Relaxed point defects in BaGa2SSe3 (Ama2)

Each is one defect in a periodic cell, named by the atoms that it adds and removes. Nearby atoms may have rearranged, and its site needn't be the most stable one. Unless it was free, the lattice is the bulk crystal's, which may come from another functional.

One Ga vacancy (Ba10Ga19S10Se30, net moment 1 μB), relaxed in r2SCAN:
69
Lattice="11.2983 0 0 0 -11.3556 0 0 17.0334 -15.5761" pbc="T T T"
Ga 8.489 14.184 -15.567
Ba 5.579 5.683 -15.359
Ba 0.121 5.688 -15.331
Se 2.53 9.813 -14.679
S 8.489 4.61 -14.084
Se 6.597 8.648 -14.069
Se 0.997 14.047 -14.059
Se 10.265 8.571 -13.985
Se 8.475 12.397 -13.953
Se 4.654 14.032 -14.05
S 2.839 6.14 -13.91
Ga 2.71 8.041 -12.853
Ga 2.821 2.894 -12.47
Ga 8.48 2.99 -12.478
Ga 8.406 8.474 -12.459
Ba 0.009 11.322 -12.395
Ba 5.686 11.39 -12.281
Se 4.534 8.484 -11.19
Se 0.958 8.407 -11.106
S 2.82 1.061 -11.008
S 8.456 10.29 -11.009
Se 6.632 2.922 -10.895
Se 10.3 2.875 -10.878
Se 2.806 4.591 -10.785
Se 8.413 6.71 -10.831
Ga 2.777 8.622 -9.535
Ga 8.446 8.681 -9.385
Ga 2.806 2.655 -9.328
Ga 8.456 2.786 -9.313
Ba 5.597 5.718 -9.266
Ba 11.282 5.696 -9.263
S 2.804 6.827 -8.023
S 8.447 4.603 -7.86
Se 6.611 -2.733 -7.81
Se 10.294 -2.744 -7.828
Se 2.8 -0.996 -7.827
Se 8.445 1.036 -7.661
Se 0.976 2.783 -7.727
Se 4.613 2.789 -7.698
Ga 2.81 -2.953 -6.372
Ga 8.462 -2.862 -6.245
Ga 8.495 3.004 -6.234
Ba 0.013 0.012 -6.089
Ba 5.584 0.03 -6.056
Ga 2.777 2.929 -6.103
Se 0.996 -2.908 -4.753
Se 4.646 -2.896 -4.776
S 8.464 -1.052 -4.79
Se 10.338 2.948 -4.655
Se 8.506 -4.615 -4.603
Se 6.648 2.908 -4.581
S 2.743 1.194 -4.549
Se 2.824 4.712 -4.488
Ga 2.832 -2.754 -3.175
Ga 8.493 -2.642 -3.149
Ga 8.529 2.802 -3.061
Ba 5.717 -5.582 -2.998
Ba 0.023 -5.615 -2.929
Ga 2.988 2.836 -2.918
Se 5.08 -8.624 -1.796
S 2.858 -4.561 -1.718
S 8.537 -6.729 -1.632
Se 6.657 -2.706 -1.569
Se 10.326 -2.707 -1.567
Se 2.834 -1.017 -1.527
Se 8.559 1.038 -1.451
Se 1.402 -8.252 -0.978
Ga 2.831 -2.981 -0.072
Ga 8.478 -8.35 -0.018
